Relaxed structures from a DFT study of W on Pd's site at the 1/2⟨110⟩ edge dislocation in Pd (Fm-3m)

They can include metastable forms and reference structures, such as a clean host or a free molecule. Learned potentials proposed many of the starting structures, and made any amorphous part.

The defect in the dipole's cell (Pd743W), relaxed in PBEsol with the first 504 atoms held:
744
Lattice="42.7653 0 0 0.0709 26.8455 2.3746 0 0 9.4982" pbc="T T T"
Pd 17.099 1.223 0.717
Pd 42.672 1.163 0.729
Pd 2.759 1.301 0.702
Pd 5.615 1.403 0.681
Pd 8.49 1.445 0.675
Pd 11.375 1.429 0.677
Pd 14.242 1.353 0.69
Pd 28.56 7.422 0.691
Pd 31.296 7.415 0.692
Pd 34.032 7.45 0.688
Pd 25.825 7.469 0.686
Pd 36.768 7.527 0.678
Pd 23.094 7.56 0.677
Pd 17.703 7.836 0.699
Pd 2.09 7.926 0.721
Pd 36.985 0.884 0.775
Pd 39.826 1.018 0.753
Pd 15.075 7.994 0.783
Pd 4.701 8.055 0.832
Pd 12.482 8.064 0.921
Pd 9.889 8.043 1.013
Pd 7.291 8.064 0.969
Pd 1.243 3.424 1.444
Pd 15.761 3.484 1.424
Pd 4.111 3.552 1.403
Pd 7.01 3.616 1.367
Pd 9.948 3.619 1.358
Pd 12.875 3.589 1.381
Pd 35.514 3.035 1.523
Pd 38.33 3.146 1.502
Pd 18.623 3.336 1.463
Pd 41.16 3.28 1.475
Pd 27.237 9.691 1.487
Pd 29.941 9.666 1.484
Pd 32.646 9.678 1.485
Pd 35.349 9.732 1.488
Pd 24.538 9.759 1.493
Pd 38.043 9.832 1.492
Pd 21.853 9.876 1.502
Pd 19.187 10.027 1.525
Pd 40.721 9.968 1.505
Pd 0.616 10.122 1.538
Pd 16.535 10.191 1.566
Pd 3.267 10.27 1.586
Pd 5.924 10.349 1.65
Pd 13.882 10.313 1.624
Pd 37.923 16.639 1.573
Pd 40.577 16.795 1.613
Pd 0.483 16.94 1.633
Pd 16.674 16.993 1.633
Pd 3.171 17.056 1.639
Pd 5.872 17.128 1.643
Pd 11.281 17.143 1.644
Pd 13.982 17.092 1.639
Pd 8.577 17.154 1.645
Pd 11.226 10.348 1.686
Pd 8.577 10.352 1.699
Pd 8.475 5.786 1.98
Pd 11.438 5.781 2
Pd 14.426 5.729 2.107
Pd 5.493 5.775 2.059
Pd 39.642 5.413 2.242
Pd 20.17 5.457 2.229
Pd 42.453 5.544 2.21
Pd 17.334 5.599 2.187
Pd 2.546 5.68 2.16
Pd 25.754 5.236 2.28
Pd 28.529 5.183 2.29
Pd 31.3 5.176 2.292
Pd 34.073 5.216 2.284
Pd 22.97 5.331 2.259
Pd 36.852 5.298 2.267
Pd 33.977 11.957 2.293
Pd 36.66 12.037 2.307
Pd 39.332 12.167 2.324
Pd 41.996 12.32 2.348
Pd 4.317 26.004 2.342
Pd 12.827 26.043 2.337
Pd 7.152 26.075 2.332
Pd 9.99 26.089 2.332
Pd 17.918 12.384 2.362
Pd 1.894 12.47 2.375
Pd 15.253 12.525 2.39
Pd 4.564 12.58 2.404
Pd 7.238 12.622 2.434
Pd 9.909 12.623 2.443
Pd 12.581 12.602 2.422
Pd 39.099 18.989 2.442
Pd 4.473 19.346 2.444
Pd 15.414 19.299 2.449
Pd 7.209 19.397 2.438
Pd 9.945 19.406 2.438
Pd 12.681 19.374 2.441
Pd 38.553 25.603 2.409
Pd 41.402 25.748 2.385
Pd 1.48 25.888 2.362
Pd 15.665 25.943 2.352
Pd 41.786 19.131 2.461
Pd 1.74 19.254 2.455
Pd 9.933 1.444 3.05
Pd 21.734 7.62 3.048
Pd 38.132 7.58 3.047
Pd 40.849 7.706 3.042
Pd 38.405 0.949 3.139
Pd 41.248 1.09 3.115
Pd 1.333 1.235 3.09
Pd 15.671 1.293 3.078
Pd 4.186 1.359 3.065
Pd 7.05 1.432 3.051
Pd 12.811 1.399 3.056
Pd 27.192 7.44 3.064
Pd 29.928 7.414 3.066
Pd 32.664 7.428 3.065
Pd 24.458 7.51 3.056
Pd 35.4 7.484 3.058
Pd 0.767 7.849 3.065
Pd 19.036 7.759 3.056
Pd 16.382 7.917 3.107
Pd 3.401 8 3.143
Pd 37.971 14.367 3.131
Pd 13.777 8.047 3.224
Pd 40.634 14.519 3.158
Pd 0.533 14.671 3.181
Pd 16.62 14.729 3.186
Pd 3.207 14.797 3.197
Pd 13.942 14.833 3.203
Pd 5.89 14.87 3.212
Pd 8.575 14.893 3.223
Pd 11.259 14.882 3.219
Pd 3.027 21.535 3.233
Pd 5.805 21.612 3.218
Pd 8.577 21.646 3.212
Pd 11.348 21.633 3.215
Pd 14.124 21.575 3.226
Pd 5.997 8.076 3.279
Pd 40.196 21.293 3.289
Pd 0.238 21.423 3.258
Pd 8.589 8.047 3.383
Pd 11.187 8.053 3.356
Pd 8.476 3.621 3.733
Pd 11.417 3.611 3.74
Pd 17.194 3.412 3.819
Pd 42.581 3.352 3.835
Pd 2.674 3.493 3.799
Pd 14.322 3.546 3.776
Pd 5.555 3.595 3.758
Pd 34.11 2.994 3.905
Pd 36.921 3.086 3.888
Pd 39.743 3.211 3.863
Pd 20.046 3.261 3.853
Pd 25.887 9.719 3.865
Pd 28.589 9.673 3.86
Pd 31.293 9.667 3.858
Pd 33.998 9.699 3.861
Pd 23.193 9.812 3.871
Pd 36.698 9.776 3.864
Pd 20.518 9.949 3.886
Pd 39.384 9.897 3.871
Pd 42.053 10.044 3.894
Pd 17.86 10.109 3.918
Pd 1.941 10.2 3.935
Pd 4.595 10.321 3.991
Pd 12.553 10.34 4.032
Pd 15.209 10.262 3.968
Pd 39.249 16.718 3.97
Pd 41.91 16.87 4
Pd 1.825 17.003 4.012
Pd 15.33 17.049 4.011
Pd 4.52 17.098 4.015
Pd 7.224 17.146 4.019
Pd 12.632 17.124 4.016
Pd 9.929 17.153 4.02
Pd 41.49 23.557 4.024
Pd 1.553 23.69 3.998
Pd 15.594 23.741 3.99
Pd 4.367 23.796 3.978
Pd 12.782 23.831 3.973
Pd 7.174 23.86 3.968
Pd 9.977 23.872 3.967
Pd 9.901 10.349 4.076
Pd 7.252 10.355 4.055
Pd 38.644 23.414 4.054
Pd 6.989 5.788 4.382
Pd 9.954 5.783 4.352
Pd 12.933 5.767 4.423
Pd 4.006 5.738 4.491
Pd 15.892 5.67 4.529
Pd 24.363 5.279 4.645
Pd 21.572 5.391 4.62
Pd 38.245 5.352 4.63
Pd 18.758 5.527 4.585
Pd 41.043 5.477 4.601
Pd 1.108 5.613 4.563
Pd 27.142 5.204 4.661
Pd 29.914 5.174 4.666
Pd 32.686 5.19 4.664
Pd 35.461 5.252 4.652
Pd 35.319 11.989 4.675
Pd 37.998 12.097 4.69
Pd 40.665 12.242 4.71
Pd 19.249 12.303 4.723
Pd 0.562 12.397 4.736
Pd 42.824 25.82 4.747
Pd 17.086 25.878 4.738
Pd 2.899 25.951 4.726
Pd 5.735 26.046 4.71
Pd 14.246 25.999 4.718
Pd 8.571 26.089 4.706
Pd 11.409 26.073 4.708
Pd 3.228 12.533 4.763
Pd 16.587 12.46 4.75
Pd 5.901 12.609 4.794
Pd 8.574 12.625 4.817
Pd 11.244 12.617 4.81
Pd 13.917 12.572 4.78
Pd 40.437 19.062 4.831
Pd 0.378 19.195 4.834
Pd 3.105 19.305 4.824
Pd 14.048 19.342 4.819
Pd 5.841 19.377 4.815
Pd 8.577 19.406 4.812
Pd 11.313 19.395 4.813
Pd 37.128 25.535 4.797
Pd 39.978 25.675 4.771
Pd 5.615 1.403 5.43
Pd 8.49 1.445 5.424
Pd 11.375 1.429 5.426
Pd 14.242 1.353 5.44
Pd 28.56 7.422 5.44
Pd 31.296 7.415 5.441
Pd 34.032 7.45 5.437
Pd 25.825 7.469 5.435
Pd 36.768 7.527 5.427
Pd 23.094 7.56 5.426
Pd 39.493 7.641 5.417
Pd 20.381 7.686 5.423
Pd 17.703 7.836 5.448
Pd 42.196 7.776 5.423
Pd 36.985 0.884 5.524
Pd 39.826 1.018 5.502
Pd 17.099 1.223 5.466
Pd 42.672 1.163 5.478
Pd 2.759 1.301 5.452
Pd 2.09 7.926 5.47
Pd 15.075 7.994 5.532
Pd 36.638 14.301 5.492
Pd 39.303 14.441 5.519
Pd 41.965 14.597 5.545
Pd 4.701 8.055 5.581
Pd 1.869 14.739 5.564
Pd 17.954 14.658 5.551
Pd 4.548 14.841 5.579
Pd 15.282 14.788 5.569
Pd 7.233 14.886 5.593
Pd 9.917 14.891 5.597
Pd 12.601 14.864 5.586
Pd 41.603 21.359 5.647
Pd 1.634 21.482 5.619
Pd 15.515 21.529 5.611
Pd 4.417 21.579 5.599
Pd 7.191 21.635 5.588
Pd 9.963 21.645 5.587
Pd 12.735 21.609 5.594
Pd 7.291 8.064 5.718
Pd 12.482 8.064 5.67
Pd 38.778 21.224 5.683
Pd 9.889 8.043 5.763
Pd 7.01 3.616 6.116
Pd 9.948 3.619 6.107
Pd 12.875 3.589 6.13
Pd 18.623 3.336 6.212
Pd 41.16 3.28 6.225
Pd 1.243 3.424 6.193
Pd 15.761 3.484 6.173
Pd 4.111 3.552 6.153
Pd 27.237 9.691 6.236
Pd 29.941 9.666 6.233
Pd 32.646 9.678 6.234
Pd 35.349 9.732 6.237
Pd 24.538 9.759 6.242
Pd 38.043 9.832 6.241
Pd 35.514 3.035 6.272
Pd 38.33 3.146 6.251
Pd 21.853 9.876 6.251
Pd 19.187 10.027 6.274
Pd 40.721 9.968 6.254
Pd 0.616 10.122 6.287
Pd 16.535 10.191 6.316
Pd 3.267 10.27 6.336
Pd 37.923 16.639 6.322
Pd 5.771 23.834 6.346
Pd 8.575 23.873 6.341
Pd 11.379 23.858 6.343
Pd 5.924 10.349 6.399
Pd 11.226 10.348 6.435
Pd 13.882 10.313 6.373
Pd 8.577 10.352 6.448
Pd 40.577 16.795 6.362
Pd 0.483 16.94 6.382
Pd 16.674 16.993 6.382
Pd 3.171 17.056 6.388
Pd 5.872 17.128 6.392
Pd 11.281 17.143 6.393
Pd 13.982 17.092 6.388
Pd 8.577 17.154 6.395
Pd 40.069 23.486 6.413
Pd 0.141 23.626 6.385
Pd 2.961 23.748 6.362
Pd 14.187 23.792 6.355
Pd 8.475 5.786 6.729
Pd 11.438 5.781 6.749
Pd 5.493 5.775 6.808
Pd 17.334 5.599 6.937
Pd 2.546 5.68 6.909
Pd 14.426 5.729 6.856
Pd 25.754 5.236 7.029
Pd 28.529 5.183 7.039
Pd 31.3 5.176 7.041
Pd 34.073 5.216 7.034
Pd 22.97 5.331 7.008
Pd 36.852 5.298 7.016
Pd 39.642 5.413 6.991
Pd 20.17 5.457 6.978
Pd 42.453 5.544 6.959
Pd 33.977 11.957 7.042
Pd 36.66 12.037 7.057
Pd 39.332 12.167 7.073
Pd 41.996 12.32 7.097
Pd 17.918 12.384 7.111
Pd 1.894 12.47 7.124
Pd 15.253 12.525 7.139
Pd 41.402 25.748 7.134
Pd 1.48 25.888 7.111
Pd 15.665 25.943 7.102
Pd 4.317 26.004 7.091
Pd 12.827 26.043 7.086
Pd 7.152 26.075 7.082
Pd 9.99 26.089 7.081
Pd 4.564 12.58 7.153
Pd 7.238 12.622 7.183
Pd 9.909 12.623 7.192
Pd 12.581 12.602 7.171
Pd 39.099 18.989 7.191
Pd 41.786 19.131 7.21
Pd 1.74 19.254 7.204
Pd 4.473 19.346 7.193
Pd 15.414 19.299 7.198
Pd 7.209 19.397 7.187
Pd 9.945 19.406 7.187
Pd 12.681 19.374 7.19
Pd 38.553 25.603 7.159
Pd 1.333 1.235 7.839
Pd 15.671 1.293 7.827
Pd 4.186 1.359 7.814
Pd 7.05 1.432 7.799
Pd 9.933 1.444 7.799
Pd 12.811 1.399 7.805
Pd 27.192 7.44 7.813
Pd 29.928 7.414 7.815
Pd 32.664 7.428 7.814
Pd 24.458 7.51 7.805
Pd 35.4 7.484 7.807
Pd 21.734 7.62 7.797
Pd 38.132 7.58 7.796
Pd 40.849 7.706 7.791
Pd 0.767 7.849 7.814
Pd 19.036 7.759 7.804
Pd 38.405 0.949 7.887
Pd 41.248 1.09 7.864
Pd 16.382 7.917 7.856
Pd 3.401 8 7.892
Pd 37.971 14.367 7.88
Pd 40.634 14.519 7.907
Pd 0.533 14.671 7.93
Pd 16.62 14.729 7.935
Pd 3.207 14.797 7.946
Pd 13.777 8.047 7.973
Pd 5.997 8.076 8.028
Pd 13.942 14.833 7.953
Pd 5.89 14.87 7.961
Pd 8.575 14.893 7.972
Pd 11.259 14.883 7.968
Pd 40.196 21.293 8.038
Pd 0.238 21.423 8.007
Pd 3.027 21.535 7.982
Pd 5.805 21.612 7.967
Pd 8.577 21.646 7.961
Pd 11.348 21.633 7.964
Pd 14.124 21.575 7.975
Pd 8.589 8.047 8.132
Pd 11.187 8.053 8.105
Pd 2.674 3.493 8.548
Pd 14.322 3.546 8.525
Pd 5.555 3.595 8.507
Pd 8.476 3.621 8.482
Pd 11.417 3.611 8.489
Pd 36.921 3.086 8.637
Pd 39.743 3.211 8.612
Pd 20.046 3.261 8.602
Pd 17.194 3.412 8.568
Pd 42.581 3.352 8.584
Pd 25.887 9.719 8.614
Pd 28.589 9.673 8.609
Pd 31.293 9.667 8.607
Pd 33.998 9.699 8.61
Pd 23.193 9.812 8.62
Pd 36.698 9.776 8.613
Pd 20.518 9.949 8.635
Pd 39.384 9.897 8.62
Pd 42.053 10.044 8.642
Pd 34.11 2.994 8.654
Pd 17.86 10.109 8.667
Pd 1.941 10.2 8.684
Pd 4.595 10.321 8.74
Pd 15.209 10.262 8.717
Pd 39.249 16.718 8.719
Pd 41.91 16.87 8.749
Pd 1.553 23.69 8.748
Pd 15.594 23.741 8.739
Pd 4.367 23.796 8.727
Pd 12.782 23.831 8.722
Pd 7.174 23.86 8.717
Pd 9.977 23.872 8.716
Pd 9.901 10.349 8.825
Pd 12.553 10.34 8.781
Pd 7.252 10.355 8.804
Pd 1.825 17.003 8.761
Pd 15.33 17.049 8.76
Pd 4.52 17.098 8.764
Pd 7.224 17.146 8.768
Pd 12.632 17.124 8.765
Pd 9.929 17.153 8.769
Pd 38.644 23.414 8.804
Pd 41.49 23.557 8.773
Pd 6.989 5.788 9.131
Pd 9.954 5.783 9.101
Pd 4.006 5.738 9.24
Pd 12.933 5.767 9.172
Pd 18.758 5.527 9.334
Pd 1.108 5.613 9.312
Pd 15.892 5.67 9.278
Pd 27.142 5.204 9.41
Pd 29.914 5.174 9.415
Pd 32.686 5.19 9.413
Pd 24.363 5.279 9.394
Pd 35.461 5.252 9.401
Pd 21.572 5.391 9.368
Pd 38.245 5.352 9.379
Pd 41.043 5.477 9.35
Pd 35.319 11.989 9.424
Pd 37.998 12.097 9.438
Pd 40.665 12.242 9.459
Pd 19.249 12.303 9.472
Pd 0.562 12.397 9.485
Pd 3.228 12.533 9.512
Pd 16.587 12.46 9.499
Pd 5.901 12.609 9.543
Pd 13.917 12.572 9.529
Pd 37.128 25.535 9.546
Pd 39.978 25.675 9.52
Pd 42.824 25.82 9.496
Pd 17.086 25.878 9.487
Pd 2.899 25.951 9.474
Pd 5.735 26.046 9.459
Pd 14.246 25.999 9.467
Pd 8.571 26.089 9.455
Pd 11.409 26.073 9.457
Pd 8.574 12.625 9.566
Pd 11.244 12.617 9.559
Pd 40.437 19.062 9.58
Pd 0.378 19.195 9.583
Pd 3.105 19.305 9.573
Pd 14.048 19.342 9.568
Pd 5.841 19.377 9.564
Pd 8.577 19.406 9.561
Pd 11.313 19.395 9.562
Pd 39.493 7.641 10.166
Pd 20.381 7.686 10.172
Pd 42.196 7.776 10.172
Pd 36.638 14.301 10.241
Pd 39.303 14.441 10.268
Pd 41.965 14.597 10.294
Pd 1.869 14.739 10.313
Pd 17.954 14.658 10.3
Pd 4.548 14.841 10.328
Pd 15.282 14.788 10.318
Pd 7.233 14.886 10.342
Pd 9.917 14.891 10.346
Pd 12.601 14.864 10.335
Pd 4.417 21.579 10.348
Pd 7.191 21.635 10.337
Pd 9.963 21.645 10.336
Pd 12.735 21.609 10.343
Pd 38.778 21.224 10.432
Pd 41.603 21.359 10.396
Pd 1.634 21.482 10.368
Pd 15.515 21.529 10.36
Pd 0.141 23.626 11.134
Pd 2.961 23.748 11.111
Pd 5.771 23.834 11.095
Pd 14.187 23.792 11.104
Pd 8.575 23.873 11.09
Pd 11.379 23.858 11.092
Pd 40.069 23.486 11.162
Pd 19.956 1.065 0.745
Pd 31.33 0.749 0.808
Pd 25.635 0.811 0.8
Pd 28.486 0.753 0.806
Pd 34.157 0.785 0.797
Pd 22.798 0.923 0.778
Pd 27.098 2.984 1.533
Pd 29.907 2.953 1.539
Pd 32.712 2.971 1.538
Pd 24.286 3.066 1.521
Pd 21.463 3.187 1.495
Pd 24.648 16.542 1.512
Pd 35.266 16.509 1.518
Pd 21.992 16.671 1.568
Pd 19.34 16.851 1.608
Pd 28.637 18.809 2.102
Pd 31.251 18.769 2.116
Pd 33.849 18.742 2.242
Pd 26.039 18.852 2.174
Pd 28.608 11.942 2.28
Pd 31.291 11.93 2.28
Pd 25.927 11.983 2.295
Pd 23.249 12.073 2.315
Pd 20.579 12.217 2.335
Pd 36.453 18.836 2.374
Pd 23.434 18.852 2.354
Pd 20.808 19.037 2.436
Pd 24.239 25.493 2.445
Pd 35.704 25.473 2.438
Pd 21.382 25.637 2.405
Pd 18.518 25.8 2.376
Pd 18.128 19.189 2.456
Pd 27.091 25.428 2.478
Pd 29.973 25.388 2.47
Pd 32.847 25.398 2.459
Pd 21.378 0.991 3.138
Pd 18.529 1.144 3.105
Pd 27.284 14.228 3.067
Pd 29.954 14.205 3.053
Pd 32.625 14.202 3.071
Pd 24.613 14.285 3.102
Pd 35.301 14.251 3.102
Pd 21.944 14.407 3.134
Pd 29.906 0.742 3.181
Pd 27.06 0.779 3.174
Pd 32.741 0.756 3.178
Pd 35.571 0.829 3.162
Pd 24.218 0.861 3.167
Pd 19.284 14.576 3.161
Pd 22.606 21.186 3.334
Pd 37.348 21.155 3.334
Pd 19.732 21.346 3.285
Pd 16.915 21.478 3.251
Pd 34.419 21.049 3.421
Pd 25.609 21.102 3.436
Pd 31.433 21.035 3.501
Pd 28.44 21.065 3.491
Pd 25.975 16.517 3.842
Pd 28.628 16.49 3.793
Pd 31.277 16.473 3.802
Pd 25.693 3.018 3.904
Pd 28.503 2.961 3.912
Pd 31.309 2.954 3.915
Pd 22.877 3.122 3.885
Pd 33.934 16.476 3.86
Pd 23.318 16.598 3.919
Pd 36.594 16.567 3.922
Pd 20.667 16.766 3.965
Pd 18.009 16.928 3.997
Pd 21.296 23.45 4.048
Pd 18.433 23.612 4.015
Pd 32.889 23.206 4.133
Pd 24.165 23.305 4.108
Pd 35.78 23.279 4.094
Pd 29.968 23.21 4.162
Pd 27.054 23.265 4.196
Pd 27.338 18.779 4.52
Pd 29.944 18.795 4.468
Pd 32.547 18.751 4.545
Pd 24.748 18.819 4.645
Pd 29.95 11.931 4.652
Pd 32.634 11.938 4.66
Pd 24.587 12.018 4.679
Pd 27.268 11.953 4.66
Pd 21.912 12.14 4.699
Pd 35.144 18.775 4.688
Pd 37.767 18.912 4.791
Pd 22.138 18.953 4.777
Pd 19.479 19.119 4.825
Pd 16.775 19.249 4.829
Pd 31.414 25.388 4.838
Pd 34.276 25.427 4.824
Pd 25.65 25.46 4.846
Pd 22.802 25.569 4.801
Pd 19.947 25.72 4.763
Pd 28.539 25.407 4.852
Pd 28.62 14.206 5.43
Pd 31.289 14.198 5.433
Pd 25.641 0.804 5.547
Pd 34.156 0.785 5.546
Pd 22.801 0.918 5.528
Pd 19.955 1.067 5.496
Pd 25.949 14.239 5.458
Pd 33.964 14.218 5.461
Pd 23.277 14.334 5.494
Pd 20.613 14.491 5.521
Pd 28.481 0.747 5.552
Pd 31.323 0.742 5.555
Pd 18.321 21.416 5.642
Pd 35.893 21.093 5.746
Pd 21.162 21.27 5.686
Pd 24.063 21.123 5.772
Pd 29.975 21.043 5.9
Pd 32.921 21.031 5.851
Pd 27.032 21.052 5.887
Pd 21.465 3.186 6.245
Pd 27.304 16.483 6.186
Pd 29.951 16.478 6.166
Pd 32.604 16.466 6.202
Pd 29.905 2.949 6.288
Pd 27.098 2.98 6.284
Pd 32.71 2.969 6.286
Pd 24.288 3.062 6.27
Pd 24.646 16.536 6.255
Pd 35.266 16.51 6.268
Pd 21.991 16.677 6.317
Pd 19.34 16.852 6.357
Pd 37.215 23.343 6.447
Pd 19.859 23.534 6.406
Pd 17.011 23.68 6.375
Pd 25.601 23.247 6.533
Pd 28.516 23.218 6.548
Pd 31.44 23.204 6.526
Pd 34.34 23.232 6.491
Pd 22.722 23.373 6.457
Pd 26.038 18.765 6.947
Pd 28.64 18.788 6.857
Pd 31.248 18.77 6.871
Pd 28.608 11.937 7.029
Pd 31.292 11.928 7.028
Pd 25.928 11.978 7.044
Pd 33.846 18.745 6.991
Pd 23.248 12.069 7.063
Pd 20.578 12.217 7.084
Pd 36.451 18.836 7.122
Pd 23.442 18.863 7.094
Pd 18.516 25.801 7.124
Pd 20.815 19.04 7.184
Pd 18.131 19.189 7.204
Pd 27.092 25.413 7.221
Pd 29.978 25.387 7.219
Pd 32.85 25.399 7.209
Pd 24.226 25.498 7.2
Pd 35.704 25.474 7.186
Pd 21.372 25.642 7.158
Pd 27.285 14.223 7.817
Pd 29.954 14.197 7.801
Pd 32.625 14.2 7.819
Pd 24.612 14.273 7.85
Pd 29.905 0.739 7.931
Pd 27.06 0.768 7.927
Pd 32.741 0.757 7.927
Pd 35.572 0.83 7.911
Pd 24.222 0.852 7.914
Pd 21.381 0.988 7.886
Pd 18.529 1.145 7.855
Pd 35.301 14.251 7.851
Pd 21.942 14.402 7.881
Pd 19.283 14.575 7.91
Pd 19.735 21.347 8.038
Pd 16.915 21.478 7.999
Pd 22.618 21.185 8.113
Pd 37.349 21.154 8.081
Pd 34.417 21.05 8.175
Pd 25.635 21.048 8.289
Pd 31.442 21.031 8.276
Pd 28.503 21.051 8.307
Pd 28.622 16.494 8.548
Pd 22.878 3.12 8.633
Pd 25.979 16.506 8.595
Pd 31.274 16.465 8.551
Pd 33.934 16.475 8.608
Pd 25.693 3.016 8.652
Pd 28.502 2.959 8.66
Pd 31.308 2.954 8.663
Pd 23.314 16.582 8.662
Pd 36.594 16.566 8.671
Pd 20.665 16.763 8.713
Pd 18.007 16.927 8.746
Pd 35.782 23.28 8.844
Pd 21.291 23.451 8.805
Pd 18.43 23.612 8.765
Pd 27.068 23.202 8.939
Pd 29.987 23.22 8.908
Pd 32.895 23.21 8.889
Pd 24.168 23.292 8.859
Pd 29.944 18.775 9.221
Pd 32.55 18.745 9.297
Pd 27.316 18.854 9.279
Pd 29.949 11.93 9.402
Pd 32.634 11.937 9.409
Pd 24.588 12.018 9.429
Pd 27.268 11.957 9.41
Pd 21.912 12.137 9.448
Pd 24.715 18.765 9.393
Pd 35.147 18.775 9.437
Pd 22.125 18.944 9.53
Pd 37.767 18.912 9.539
Pd 19.945 25.722 9.515
Pd 19.473 19.118 9.574
Pd 16.773 19.249 9.577
Pd 25.661 25.44 9.586
Pd 28.535 25.398 9.596
Pd 31.418 25.39 9.592
Pd 34.28 25.429 9.575
Pd 22.804 25.562 9.552
Pd 28.619 14.216 10.18
Pd 31.289 14.195 10.182
Pd 33.963 14.217 10.209
Pd 23.277 14.329 10.243
Pd 25.949 14.25 10.207
Pd 20.614 14.489 10.27
Pd 21.163 21.268 10.435
Pd 18.316 21.417 10.39
Pd 24.154 21.097 10.542
Pd 35.903 21.093 10.493
Pd 29.91 21.04 10.649
Pd 32.925 21.031 10.603
W 27.11 21.076 10.64
Pd 27.299 16.51 10.939
Pd 29.949 16.482 10.915
Pd 32.603 16.463 10.95
Pd 17.01 23.681 11.125
Pd 25.662 23.208 11.248
Pd 34.342 23.232 11.24
Pd 37.216 23.344 11.197
Pd 22.747 23.362 11.196
Pd 19.86 23.533 11.155
Pd 28.473 23.194 11.285
Pd 31.423 23.202 11.274
